Relaxed structures from a DFT study of gaseous BF3(NCMe); name: (acetonitrile)trifluoroboron

They can include metastable forms and fragments. An ion may have rearranged or come apart. Learned potentials proposed many of the starting structures.

The neutral form of BF3(NCMe) (1 B, 2 C, 3 F, 3 H and 1 N atoms, singlet), relaxed in ωB97X-D3(BJ):
10
pbc="F F F"
B -0.91 -1.047 1.81
F -0.132 -2.154 1.868
F -2.188 -1.234 1.406
F -0.716 -0.124 2.781
C 0.858 0.984 -1.704
C 0.269 0.325 -0.547
N -0.193 -0.192 0.358
H 0.511 2.017 -1.746
H 1.945 0.966 -1.615
H 0.556 0.459 -2.611

The cation of BF3(NCMe) (1 B, 2 C, 3 F, 3 H and 1 N atoms, charge +1, doublet), relaxed in ωB97X-D3(BJ):
10
pbc="F F F"
B -0.862 -1.176 1.988
F -0.142 -0.723 0.919
F -2.045 -0.663 2.169
F -0.316 -2.079 2.743
C 0.989 0.733 -1.547
C -0.258 0.865 -0.894
N -1.332 1.027 -0.378
H 1.578 0.044 -0.905
H 0.871 0.277 -2.535
H 1.517 1.694 -1.56

The anion of BF3(NCMe) (1 B, 2 C, 3 F, 3 H and 1 N atoms, charge -1, doublet), relaxed in ωB97X-D3(BJ):
10
pbc="F F F"
B -0.859 -0.917 1.52
F -0.349 -2.213 1.744
F -2.199 -1.005 1.096
F -0.791 -0.16 2.708
C 0.888 0.933 -1.545
C -0.135 0.297 -0.63
N 0.044 -0.223 0.453
H 0.639 1.986 -1.698
H 1.901 0.855 -1.125
H 0.862 0.446 -2.523

The neutral form of BF2(NCMe) (1 B, 2 C, 2 F, 3 H and 1 N atoms, doublet), relaxed in ωB97X-D3(BJ):
9
pbc="F F F"
B 1.182 0.789 -1.581
F 0.767 1.822 -2.309
F 2.336 0.216 -1.913
C -0.989 -0.667 1.293
C 0.029 0.188 0.618
N 0.387 0.266 -0.542
H -0.505 -1.236 2.089
H -1.74 -0.027 1.761
H -1.468 -1.349 0.584

The cation of BF2(NCMe) (1 B, 2 C, 2 F, 3 H and 1 N atoms, charge +1, singlet), relaxed in ωB97X-D3(BJ):
9
pbc="F F F"
B 1.485 0.657 -1.591
F 1.04 1.486 -2.474
F 2.673 0.162 -1.506
C -1.189 -0.526 1.277
C -0.248 -0.112 0.267
N 0.498 0.216 -0.534
H -0.636 -0.874 2.154
H -1.823 0.327 1.537
H -1.8 -1.337 0.87

The anion of BF2(NCMe) (1 B, 2 C, 2 F, 3 H and 1 N atoms, charge -1, singlet), relaxed in ωB97X-D3(BJ):
9
pbc="F F F"
B 1.086 0.705 -1.455
F 0.612 1.659 -2.333
F 2.158 0.019 -1.99
C -0.94 -0.624 1.195
C 0.194 0.388 0.977
N 0.559 0.466 -0.241
H -0.601 -1.388 1.905
H -1.784 -0.114 1.675
H -1.283 -1.111 0.265
